Relaxed structures from a DFT study of the reaction CH3Cl(g) → CH3* + Cl* (dissociative adsorption) at two neighbouring top atoms (bare Si and bare Si) on otherwise H-covered 4H-SiC(0001)

They can include metastable forms and reference structures, such as a clean host or a free molecule. Learned potentials proposed many of the starting structures, and made any amorphous part.

A slab (C49ClH25Si48), relaxed in r2SCAN+rVV10 with the first 36 atoms held:
123
Lattice="10.6518 0 0 -5.3259 9.2247 0 0 0 25" pbc="T T F"
H 1.775 0 6
H 7.101 0 6
H -0.888 1.538 6
H 4.438 1.538 6
H 1.775 3.075 6
H 7.101 3.075 6
H -0.888 4.612 6
H 4.438 4.612 6
H -3.551 6.15 6
H 1.775 6.15 6
H -0.888 7.687 6
H 4.438 7.687 6
C 1.775 0 7.08
C 7.101 0 7.08
C -0.888 1.538 7.08
C 4.438 1.538 7.08
C 1.775 3.075 7.08
C 7.101 3.075 7.08
C -0.888 4.612 7.08
C 4.438 4.612 7.08
C -3.551 6.15 7.08
C 1.775 6.15 7.08
C -0.888 7.687 7.08
C 4.438 7.687 7.08
Si 3.551 0 7.707
Si 8.877 0 7.707
Si 0.888 1.538 7.707
Si 6.213 1.538 7.707
Si -1.775 3.075 7.707
Si 3.551 3.075 7.707
Si 0.888 4.612 7.707
Si 6.213 4.612 7.707
Si -1.775 6.15 7.707
Si 3.551 6.15 7.707
Si -4.438 7.687 7.707
Si 0.888 7.687 7.707
C 3.551 0 9.588
C 8.877 0 9.589
C 0.888 1.538 9.589
C 6.214 1.538 9.588
C -1.776 3.075 9.588
C 3.55 3.074 9.59
C 0.888 4.613 9.589
C 6.214 4.612 9.588
C 3.55 6.15 9.588
C -1.775 6.15 9.589
C -4.438 7.688 9.588
C 0.888 7.686 9.588
Si 0.001 0 10.226
Si 5.327 0 10.223
Si 2.663 1.535 10.224
Si 7.989 1.537 10.223
Si -0.002 3.076 10.221
Si 5.326 3.074 10.221
Si -2.663 4.613 10.222
Si 2.663 4.613 10.22
Si 5.326 6.15 10.223
Si 0 6.15 10.222
Si -2.664 7.688 10.226
Si 2.664 7.688 10.223
C 0.001 0 12.118
C 5.327 0 12.105
C 2.663 1.536 12.116
C 7.989 1.537 12.113
C -0.002 3.076 12.109
C 5.326 3.073 12.115
C -2.664 4.613 12.112
C 2.662 4.612 12.116
C 5.326 6.15 12.105
C -0.001 6.152 12.116
C -2.663 7.688 12.111
C 2.665 7.688 12.113
Si 8.879 0 12.744
Si 0.889 1.529 12.745
Si 6.213 1.531 12.739
Si 3.552 3.07 12.726
Si 8.874 3.076 12.737
Si 0.883 4.614 12.724
Si 6.212 4.617 12.737
Si -1.781 6.155 12.742
Si 3.557 6.153 12.737
Si 0.888 7.693 12.737
Si -4.433 7.69 12.76
Si -1.78 9.22 12.758
C 8.882 0.001 14.632
C 0.883 1.535 14.637
C 6.213 1.536 14.625
C 3.549 3.07 14.646
C 8.871 3.076 14.625
C 0.886 4.616 14.647
C 6.212 4.609 14.619
C -1.779 6.155 14.626
C 3.552 6.151 14.622
C 0.89 7.688 14.62
C 6.213 7.682 14.617
C -1.771 9.219 14.616
Si 1.764 3.054 15.07
Si 7.104 -0.001 15.241
Si -0.888 1.541 15.245
Si 4.437 1.501 15.243
Si 7.095 3.075 15.237
Si -0.913 4.618 15.242
Si 4.447 4.625 15.24
Si 1.787 6.17 15.236
Si 7.089 6.163 15.244
Si -0.892 7.7 15.243
Si 4.462 7.688 15.246
Si -3.537 9.194 15.464
H 4.445 1.53 16.738
H 9.756 1.546 16.739
H 7.096 3.076 16.731
H -0.92 4.627 16.733
H 4.459 4.623 16.732
H 7.091 6.137 16.736
H 1.78 6.175 16.729
H -0.873 7.689 16.736
H 4.44 7.676 16.738
H 1.771 9.222 16.734
Cl 1.722 3.34 17.452
H 1.744 0.992 17.803
C 1.746 1.845 18.496
H 0.846 1.912 19.1
H 2.658 1.918 19.081

A slab (C49ClH25Si48), relaxed in r2SCAN+rVV10 with the first 36 atoms held:
123
Lattice="10.6518 0 0 -5.3259 9.2247 0 0 0 25" pbc="T T F"
H 1.775 0 6
H 7.101 0 6
H -0.888 1.538 6
H 4.438 1.538 6
H 1.775 3.075 6
H 7.101 3.075 6
H -0.888 4.612 6
H 4.438 4.612 6
H -3.551 6.15 6
H 1.775 6.15 6
H -0.888 7.687 6
H 4.438 7.687 6
C 1.775 0 7.08
C 7.101 0 7.08
C -0.888 1.538 7.08
C 4.438 1.538 7.08
C 1.775 3.075 7.08
C 7.101 3.075 7.08
C -0.888 4.612 7.08
C 4.438 4.612 7.08
C -3.551 6.15 7.08
C 1.775 6.15 7.08
C -0.888 7.687 7.08
C 4.438 7.687 7.08
Si 3.551 0 7.707
Si 8.877 0 7.707
Si 0.888 1.538 7.707
Si 6.213 1.538 7.707
Si -1.775 3.075 7.707
Si 3.551 3.075 7.707
Si 0.888 4.612 7.707
Si 6.213 4.612 7.707
Si -1.775 6.15 7.707
Si 3.551 6.15 7.707
Si -4.438 7.687 7.707
Si 0.888 7.687 7.707
C 3.551 0 9.588
C 8.877 0 9.589
C 0.888 1.538 9.59
C 6.214 1.538 9.588
C -1.776 3.075 9.588
C 3.55 3.074 9.59
C 0.888 4.613 9.589
C 6.214 4.612 9.588
C 3.55 6.15 9.588
C -1.775 6.15 9.589
C -4.438 7.688 9.589
C 0.888 7.686 9.588
Si 0.001 0 10.226
Si 5.326 0 10.223
Si 2.663 1.535 10.224
Si 7.989 1.537 10.223
Si -0.001 3.075 10.221
Si 5.326 3.075 10.221
Si -2.663 4.613 10.222
Si 2.663 4.613 10.22
Si 5.326 6.15 10.223
Si -0.001 6.15 10.222
Si -2.664 7.688 10.226
Si 2.664 7.688 10.223
C 0.001 -0.001 12.118
C 5.327 -0.001 12.106
C 2.663 1.536 12.116
C 7.99 1.537 12.113
C -0.001 3.075 12.109
C 5.326 3.073 12.115
C -2.664 4.614 12.112
C 2.662 4.612 12.116
C 5.326 6.15 12.106
C -0.001 6.151 12.117
C -2.663 7.688 12.112
C 2.665 7.688 12.113
Si 8.88 0 12.744
Si 0.89 1.528 12.745
Si 6.213 1.531 12.738
Si 3.553 3.07 12.725
Si 8.874 3.076 12.736
Si 0.883 4.613 12.723
Si 6.212 4.617 12.737
Si -1.781 6.155 12.743
Si 3.557 6.153 12.737
Si 0.889 7.693 12.738
Si -4.432 7.691 12.761
Si -1.78 9.219 12.76
C 8.882 0.001 14.632
C 0.883 1.533 14.637
C 6.214 1.536 14.624
C 3.549 3.07 14.646
C 8.871 3.077 14.623
C 0.885 4.616 14.647
C 6.212 4.609 14.62
C -1.778 6.154 14.627
C 3.553 6.151 14.623
C 0.891 7.687 14.622
C 6.214 7.683 14.619
C -1.772 9.219 14.619
Si 1.763 3.053 15.06
Si 7.105 0 15.241
Si -0.889 1.542 15.242
Si 4.438 1.501 15.242
Si 7.095 3.075 15.237
Si -0.913 4.617 15.243
Si 4.447 4.625 15.241
Si 1.787 6.169 15.237
Si 7.089 6.163 15.245
Si -0.892 7.7 15.244
Si 4.463 7.688 15.246
Si -3.539 9.197 15.475
H 7.097 -0.001 16.734
H 4.457 1.531 16.736
H 9.747 1.552 16.736
H 7.098 3.075 16.73
H -0.918 4.624 16.734
H 4.457 4.623 16.732
H 7.092 6.136 16.737
H 1.781 6.168 16.731
H -0.873 7.689 16.737
H 4.439 7.677 16.739
Cl 1.729 3.294 17.47
H 2.615 1.234 18.249
H 0.831 1.259 18.28
C 1.735 1.806 18.517
H 1.755 2.201 19.531

A slab (C49ClH25Si48), relaxed in r2SCAN+rVV10 with the first 36 atoms held:
123
Lattice="10.6518 0 0 -5.3259 9.2247 0 0 0 25" pbc="T T F"
H 1.775 0 6
H 7.101 0 6
H -0.888 1.538 6
H 4.438 1.538 6
H 1.775 3.075 6
H 7.101 3.075 6
H -0.888 4.612 6
H 4.438 4.612 6
H -3.551 6.15 6
H 1.775 6.15 6
H -0.888 7.687 6
H 4.438 7.687 6
C 1.775 0 7.08
C 7.101 0 7.08
C -0.888 1.538 7.08
C 4.438 1.538 7.08
C 1.775 3.075 7.08
C 7.101 3.075 7.08
C -0.888 4.612 7.08
C 4.438 4.612 7.08
C -3.551 6.15 7.08
C 1.775 6.15 7.08
C -0.888 7.687 7.08
C 4.438 7.687 7.08
Si 3.551 0 7.707
Si 8.877 0 7.707
Si 0.888 1.538 7.707
Si 6.213 1.538 7.707
Si -1.775 3.075 7.707
Si 3.551 3.075 7.707
Si 0.888 4.612 7.707
Si 6.213 4.612 7.707
Si -1.775 6.15 7.707
Si 3.551 6.15 7.707
Si -4.438 7.687 7.707
Si 0.888 7.687 7.707
C 3.55 0 9.588
C 8.877 0 9.587
C 0.887 1.538 9.59
C 6.214 1.538 9.588
C -1.776 3.076 9.587
C 3.55 3.075 9.59
C 0.889 4.613 9.588
C 6.213 4.613 9.589
C 3.551 6.149 9.589
C -1.775 6.15 9.591
C -4.438 7.687 9.588
C 0.887 7.686 9.589
Si 5.326 0 10.222
Si 2.663 1.535 10.223
Si 7.99 1.537 10.22
Si -0.001 3.077 10.22
Si 5.326 3.076 10.221
Si -2.664 4.613 10.223
Si 2.663 4.612 10.223
Si 0 6.148 10.224
Si 5.327 6.151 10.225
Si -2.664 7.688 10.227
Si 2.663 7.687 10.221
Si -5.325 9.223 10.223
C 5.326 0.001 12.104
C 2.664 1.536 12.113
C 7.991 1.538 12.109
C -0.002 3.078 12.108
C 5.326 3.075 12.116
C 2.662 4.611 12.121
C 7.986 4.614 12.113
C 0 6.147 12.124
C 5.327 6.153 12.11
C -2.662 7.688 12.116
C 2.664 7.687 12.11
C 5.326 9.222 12.112
Si 0.887 1.528 12.734
Si 6.215 1.533 12.733
Si 3.552 3.068 12.731
Si 8.874 3.077 12.734
Si 0.886 4.608 12.737
Si 6.211 4.618 12.74
Si -1.781 6.153 12.746
Si 3.557 6.154 12.736
Si 0.887 7.694 12.733
Si 3.554 9.223 12.738
Si -4.431 7.695 12.766
Si -1.779 9.221 12.759
C 0.876 1.536 14.606
C 6.219 1.538 14.613
C 3.55 3.065 14.65
C 8.871 3.077 14.62
C 6.209 4.613 14.627
C -1.778 6.152 14.632
C 3.554 6.153 14.621
C -4.434 7.693 14.633
C 0.887 7.692 14.613
C -1.77 9.222 14.622
C 3.555 9.223 14.622
C 0.892 4.611 14.68
Si 1.764 3.037 15.095
Si 7.106 0.002 15.233
Si 4.451 1.501 15.245
Si 9.762 1.538 15.234
Si 7.096 3.074 15.235
Si -0.915 4.612 15.246
Si 4.44 4.623 15.238
Si 1.789 6.182 15.232
Si -0.892 7.701 15.243
Si 4.459 7.692 15.248
Si 7.09 6.166 15.252
Si 1.784 0.01 15.454
H 7.097 0.001 16.726
H 4.502 1.518 16.733
H 9.742 1.535 16.723
H 7.099 3.068 16.728
H -0.939 4.607 16.741
H 4.438 4.62 16.734
H 7.098 6.137 16.743
H 1.796 6.253 16.719
H -0.867 7.682 16.736
H 4.424 7.678 16.74
Cl 1.796 2.535 17.434
H 0.807 4.651 18.039
H 2.604 4.664 18.222
C 1.683 4.117 18.386
H 1.579 3.783 19.414

A slab (C49ClH25Si48), relaxed in r2SCAN+rVV10 with the first 36 atoms held:
123
Lattice="10.6518 0 0 -5.3259 9.2247 0 0 0 25" pbc="T T F"
H 1.775 0 6
H 7.101 0 6
H -0.888 1.538 6
H 4.438 1.538 6
H 1.775 3.075 6
H 7.101 3.075 6
H -0.888 4.612 6
H 4.438 4.612 6
H -3.551 6.15 6
H 1.775 6.15 6
H -0.888 7.687 6
H 4.438 7.687 6
C 1.775 0 7.08
C 7.101 0 7.08
C -0.888 1.538 7.08
C 4.438 1.538 7.08
C 1.775 3.075 7.08
C 7.101 3.075 7.08
C -0.888 4.612 7.08
C 4.438 4.612 7.08
C -3.551 6.15 7.08
C 1.775 6.15 7.08
C -0.888 7.687 7.08
C 4.438 7.687 7.08
Si 3.551 0 7.707
Si 8.877 0 7.707
Si 0.888 1.538 7.707
Si 6.213 1.538 7.707
Si -1.775 3.075 7.707
Si 3.551 3.075 7.707
Si 0.888 4.612 7.707
Si 6.213 4.612 7.707
Si -1.775 6.15 7.707
Si 3.551 6.15 7.707
Si -4.438 7.687 7.707
Si 0.888 7.687 7.707
C 3.549 0.001 9.589
C 8.878 0 9.588
C 0.888 1.538 9.59
C 6.213 1.538 9.588
C -1.774 3.075 9.589
C 3.549 3.074 9.589
C 0.888 4.611 9.589
C 6.213 4.612 9.588
C 3.55 6.149 9.588
C -1.775 6.15 9.588
C -4.438 7.688 9.589
C 0.887 7.687 9.588
Si 0.001 0.002 10.225
Si 5.324 0.001 10.22
Si 2.662 1.538 10.227
Si 7.989 1.538 10.221
Si 0.001 3.074 10.226
Si 5.324 3.075 10.222
Si -2.662 4.612 10.221
Si 2.662 4.611 10.224
Si 0 6.149 10.222
Si 5.326 6.15 10.22
Si -2.663 7.688 10.222
Si 2.664 7.688 10.22
C 0.003 0.003 12.118
C 5.323 0.001 12.109
C 2.662 1.538 12.12
C 7.99 1.537 12.109
C 0.002 3.074 12.12
C 5.323 3.075 12.11
C -2.662 4.612 12.109
C 2.662 4.611 12.114
C 0 6.148 12.11
C 5.326 6.15 12.109
C -2.663 7.688 12.113
C 2.664 7.688 12.107
Si 3.55 0 12.741
Si 8.876 0 12.738
Si 6.214 1.539 12.734
Si -1.775 3.075 12.739
Si 0.889 4.613 12.748
Si 6.214 4.611 12.733
Si -1.775 6.15 12.738
Si 3.55 6.149 12.735
Si 0.887 7.689 12.73
Si 6.213 7.686 12.738
Si 0.89 1.539 12.757
Si 3.549 3.076 12.75
C 6.216 1.538 14.614
C -1.775 3.075 14.622
C 3.549 3.076 14.637
C 0.889 4.614 14.633
C 6.214 4.611 14.612
C 3.55 6.149 14.617
C -1.776 6.151 14.622
C 0.886 7.693 14.606
C 6.213 7.684 14.628
C -1.778 9.223 14.636
C 3.549 9.223 14.621
C 0.893 1.538 14.661
Si 7.099 0 15.234
Si 4.447 1.541 15.244
Si 7.1 3.075 15.236
Si -0.89 4.615 15.241
Si 4.444 4.615 15.239
Si 7.102 6.139 15.243
Si 1.774 6.163 15.23
Si -0.88 7.681 15.243
Si 4.431 7.684 15.243
Si -3.551 9.214 15.223
Si 9.753 1.535 15.25
Si 1.781 3.089 15.304
H 4.496 1.528 16.731
H 9.698 1.534 16.737
H 7.091 3.075 16.727
H -0.911 4.624 16.732
H 4.469 4.634 16.729
H 7.094 6.102 16.729
H 1.774 6.228 16.718
H -0.84 7.666 16.73
H 4.407 7.666 16.731
H 1.766 9.221 16.725
C 1.793 3.181 17.173
Cl -3.551 9.115 17.299
H 1.936 4.212 17.5
H 2.596 2.581 17.6
H 0.854 2.825 17.598

A slab (C49ClH25Si48), relaxed in r2SCAN+rVV10 with the first 36 atoms held:
123
Lattice="10.6518 0 0 -5.3259 9.2247 0 0 0 25" pbc="T T F"
H 1.775 0 6
H 7.101 0 6
H -0.888 1.538 6
H 4.438 1.538 6
H 1.775 3.075 6
H 7.101 3.075 6
H -0.888 4.612 6
H 4.438 4.612 6
H -3.551 6.15 6
H 1.775 6.15 6
H -0.888 7.687 6
H 4.438 7.687 6
C 1.775 0 7.08
C 7.101 0 7.08
C -0.888 1.538 7.08
C 4.438 1.538 7.08
C 1.775 3.075 7.08
C 7.101 3.075 7.08
C -0.888 4.612 7.08
C 4.438 4.612 7.08
C -3.551 6.15 7.08
C 1.775 6.15 7.08
C -0.888 7.687 7.08
C 4.438 7.687 7.08
Si 3.551 0 7.707
Si 8.877 0 7.707
Si 0.888 1.538 7.707
Si 6.213 1.538 7.707
Si -1.775 3.075 7.707
Si 3.551 3.075 7.707
Si 0.888 4.612 7.707
Si 6.213 4.612 7.707
Si -1.775 6.15 7.707
Si 3.551 6.15 7.707
Si -4.438 7.687 7.707
Si 0.888 7.687 7.707
C 3.55 0 9.59
C 8.876 0 9.588
C 0.888 1.537 9.59
C 6.214 1.537 9.588
C -1.774 3.075 9.589
C 3.551 3.075 9.588
C 0.887 4.612 9.588
C 6.214 4.613 9.588
C -1.776 6.15 9.588
C 3.551 6.149 9.589
C -4.438 7.687 9.589
C 0.888 7.688 9.588
Si 5.326 0 10.221
Si 10.65 -0.001 10.221
Si 2.663 1.54 10.224
Si 7.989 1.538 10.223
Si 0.001 3.075 10.226
Si 5.327 3.075 10.223
Si -2.662 4.612 10.223
Si 2.662 4.611 10.226
Si 5.325 6.15 10.222
Si 0 6.15 10.223
Si -2.663 7.687 10.221
Si 2.663 7.687 10.222
C 5.326 0.002 12.116
C 2.663 1.539 12.116
C 7.989 1.538 12.114
C 0.001 3.076 12.118
C 5.327 3.075 12.106
C -2.661 4.612 12.113
C 2.663 4.612 12.111
C 5.325 6.148 12.117
C 0 6.15 12.106
C -2.664 7.688 12.116
C 2.662 7.686 12.112
C 5.324 9.224 12.11
Si 3.552 0.005 12.727
Si 0.889 1.546 12.745
Si 6.213 1.543 12.739
Si -1.772 3.075 12.745
Si 6.215 4.607 12.737
Si -1.769 6.146 12.737
Si 3.545 6.145 12.742
Si 0.886 7.683 12.737
Si 6.209 7.686 12.724
Si 3.548 9.224 12.738
Si 3.546 3.08 12.758
Si 0.893 4.609 12.76
C 3.55 0.005 14.647
C 0.883 1.541 14.637
C 6.213 1.539 14.625
C -1.77 3.075 14.632
C 3.555 3.081 14.616
C 0.888 4.617 14.617
C 6.216 4.612 14.621
C -1.773 6.149 14.623
C 3.547 6.145 14.627
C 0.886 7.69 14.62
C 6.212 7.684 14.648
C 3.545 9.224 14.625
Si 1.765 0.021 15.07
Si 7.095 0 15.238
Si 9.764 1.534 15.245
Si 4.437 1.574 15.244
Si 7.105 3.076 15.241
Si -0.864 4.612 15.247
Si 4.434 4.599 15.244
Si -3.539 6.13 15.236
Si 1.763 6.137 15.245
Si -0.879 7.675 15.24
Si 4.412 7.682 15.243
Si 1.789 3.105 15.463
H 4.445 1.546 16.738
H 9.757 1.53 16.74
H 7.097 3.077 16.734
H -0.885 4.623 16.739
H 4.453 4.61 16.736
H 7.105 6.125 16.729
H 1.765 6.161 16.737
H -0.867 7.678 16.732
H 4.405 7.672 16.734
H 1.77 9.224 16.732
Cl -3.609 8.96 17.451
H 1.753 2.085 17.8
C 1.764 1.231 18.494
H 0.874 1.167 19.112
H 2.684 1.156 19.064

A slab (C49ClH25Si48), relaxed in r2SCAN+rVV10 with the first 36 atoms held:
123
Lattice="10.6518 0 0 -5.3259 9.2247 0 0 0 25" pbc="T T F"
H 1.775 0 6
H 7.101 0 6
H -0.888 1.538 6
H 4.438 1.538 6
H 1.775 3.075 6
H 7.101 3.075 6
H -0.888 4.612 6
H 4.438 4.612 6
H -3.551 6.15 6
H 1.775 6.15 6
H -0.888 7.687 6
H 4.438 7.687 6
C 1.775 0 7.08
C 7.101 0 7.08
C -0.888 1.538 7.08
C 4.438 1.538 7.08
C 1.775 3.075 7.08
C 7.101 3.075 7.08
C -0.888 4.612 7.08
C 4.438 4.612 7.08
C -3.551 6.15 7.08
C 1.775 6.15 7.08
C -0.888 7.687 7.08
C 4.438 7.687 7.08
Si 3.551 0 7.707
Si 8.877 0 7.707
Si 0.888 1.538 7.707
Si 6.213 1.538 7.707
Si -1.775 3.075 7.707
Si 3.551 3.075 7.707
Si 0.888 4.612 7.707
Si 6.213 4.612 7.707
Si -1.775 6.15 7.707
Si 3.551 6.15 7.707
Si -4.438 7.687 7.707
Si 0.888 7.687 7.707
C 3.551 0 9.588
C 8.877 0 9.589
C 0.888 1.538 9.59
C 6.214 1.538 9.588
C -1.776 3.075 9.588
C 3.55 3.074 9.59
C 0.888 4.613 9.589
C 6.214 4.612 9.588
C 3.55 6.15 9.588
C -1.775 6.15 9.589
C -4.438 7.688 9.589
C 0.888 7.686 9.588
Si 0.001 0 10.226
Si 5.326 0 10.223
Si 2.663 1.535 10.224
Si 7.989 1.537 10.223
Si -0.002 3.075 10.221
Si 5.326 3.075 10.221
Si -2.663 4.613 10.222
Si 2.663 4.613 10.22
Si 5.326 6.15 10.223
Si -0.001 6.15 10.222
Si -2.664 7.688 10.226
Si 2.664 7.688 10.223
C 0.001 -0.001 12.118
C 5.326 -0.001 12.106
C 2.663 1.536 12.116
C 7.99 1.537 12.113
C -0.001 3.075 12.109
C 5.326 3.074 12.115
C -2.664 4.614 12.112
C 2.662 4.612 12.116
C 5.326 6.15 12.106
C -0.001 6.151 12.117
C -2.663 7.688 12.112
C 2.665 7.688 12.113
Si 8.88 0 12.744
Si 0.89 1.528 12.745
Si 6.213 1.531 12.738
Si 3.553 3.07 12.725
Si 8.874 3.076 12.736
Si 0.883 4.613 12.723
Si 6.212 4.617 12.737
Si -1.781 6.155 12.743
Si 3.557 6.153 12.737
Si 0.889 7.693 12.738
Si -4.432 7.691 12.761
Si -1.78 9.219 12.76
C 8.882 0.001 14.632
C 0.883 1.533 14.637
C 6.214 1.536 14.624
C 3.549 3.07 14.646
C 8.871 3.077 14.623
C 0.885 4.616 14.647
C 6.212 4.609 14.62
C -1.778 6.154 14.627
C 3.553 6.151 14.623
C 0.891 7.687 14.622
C 6.214 7.683 14.619
C -1.772 9.219 14.619
Si 1.763 3.053 15.06
Si 7.105 0 15.241
Si -0.889 1.542 15.242
Si 4.438 1.501 15.242
Si 7.095 3.075 15.237
Si -0.913 4.617 15.243
Si 4.447 4.625 15.241
Si 1.787 6.169 15.237
Si 7.089 6.163 15.245
Si -0.892 7.7 15.244
Si 4.463 7.688 15.246
Si -3.539 9.197 15.475
H 7.097 -0.001 16.734
H 4.457 1.531 16.736
H 9.748 1.552 16.736
H 7.098 3.075 16.73
H -0.918 4.624 16.734
H 4.457 4.623 16.732
H 7.092 6.136 16.737
H 1.781 6.169 16.731
H -0.873 7.689 16.737
H 4.439 7.677 16.739
Cl 1.728 3.295 17.469
H 2.622 1.24 18.25
H 0.837 1.256 18.278
C 1.739 1.808 18.517
H 1.755 2.203 19.53

A slab (C49ClH25Si48), relaxed in r2SCAN+rVV10 with the first 36 atoms held:
123
Lattice="10.6518 0 0 -5.3259 9.2247 0 0 0 25" pbc="T T F"
H 1.775 0 6
H 7.101 0 6
H -0.888 1.538 6
H 4.438 1.538 6
H 1.775 3.075 6
H 7.101 3.075 6
H -0.888 4.612 6
H 4.438 4.612 6
H -3.551 6.15 6
H 1.775 6.15 6
H -0.888 7.687 6
H 4.438 7.687 6
C 1.775 0 7.08
C 7.101 0 7.08
C -0.888 1.538 7.08
C 4.438 1.538 7.08
C 1.775 3.075 7.08
C 7.101 3.075 7.08
C -0.888 4.612 7.08
C 4.438 4.612 7.08
C -3.551 6.15 7.08
C 1.775 6.15 7.08
C -0.888 7.687 7.08
C 4.438 7.687 7.08
Si 3.551 0 7.707
Si 8.877 0 7.707
Si 0.888 1.538 7.707
Si 6.213 1.538 7.707
Si -1.775 3.075 7.707
Si 3.551 3.075 7.707
Si 0.888 4.612 7.707
Si 6.213 4.612 7.707
Si -1.775 6.15 7.707
Si 3.551 6.15 7.707
Si -4.438 7.687 7.707
Si 0.888 7.687 7.707
C 3.55 -0.001 9.588
C 8.877 0 9.588
C 0.887 1.538 9.59
C 6.214 1.538 9.588
C -1.776 3.076 9.588
C 3.55 3.075 9.59
C 0.889 4.613 9.589
C 6.213 4.612 9.589
C 3.551 6.149 9.589
C -1.775 6.15 9.591
C -4.438 7.687 9.588
C 0.887 7.686 9.589
Si 5.326 0 10.222
Si 2.664 1.535 10.223
Si 7.99 1.537 10.22
Si -0.001 3.077 10.221
Si 5.326 3.075 10.222
Si -2.664 4.613 10.223
Si 2.663 4.612 10.223
Si 0 6.148 10.225
Si 5.327 6.151 10.225
Si -2.664 7.688 10.227
Si 2.663 7.687 10.221
Si -5.325 9.223 10.223
C 5.326 0.001 12.104
C 2.664 1.536 12.113
C 7.991 1.537 12.109
C -0.001 3.078 12.108
C 5.326 3.075 12.116
C 2.663 4.611 12.121
C 7.986 4.614 12.113
C 0.001 6.147 12.123
C 5.327 6.153 12.111
C -2.662 7.687 12.116
C 2.664 7.687 12.11
C 5.326 9.222 12.112
Si 0.887 1.528 12.734
Si 6.215 1.533 12.733
Si 3.552 3.068 12.731
Si 8.874 3.076 12.734
Si 0.887 4.608 12.737
Si 6.211 4.618 12.74
Si -1.781 6.153 12.746
Si 3.557 6.154 12.736
Si 0.887 7.694 12.733
Si 3.554 9.223 12.738
Si -4.431 7.695 12.766
Si -1.779 9.221 12.759
C 0.876 1.536 14.606
C 6.219 1.538 14.614
C 3.55 3.065 14.649
C 8.871 3.077 14.62
C 6.21 4.612 14.627
C -1.778 6.152 14.632
C 3.554 6.153 14.622
C -4.434 7.693 14.633
C 0.887 7.692 14.613
C -1.77 9.222 14.621
C 3.555 9.223 14.622
C 0.891 4.612 14.68
Si 1.764 3.038 15.094
Si 7.106 0.002 15.233
Si 4.451 1.501 15.246
Si 9.762 1.538 15.234
Si 7.096 3.074 15.235
Si -0.915 4.612 15.246
Si 4.441 4.622 15.238
Si 1.789 6.182 15.232
Si -0.891 7.7 15.242
Si 4.459 7.692 15.248
Si 7.09 6.166 15.251
Si 1.784 0.01 15.454
H 7.097 0 16.726
H 4.502 1.519 16.733
H 9.743 1.535 16.724
H 7.099 3.068 16.729
H -0.937 4.607 16.74
H 4.438 4.62 16.734
H 7.098 6.138 16.743
H 1.795 6.252 16.719
H -0.867 7.682 16.735
H 4.424 7.678 16.74
Cl 1.795 2.54 17.433
H 0.797 4.643 18.064
H 2.597 4.679 18.201
C 1.688 4.12 18.388
H 1.616 3.785 19.418
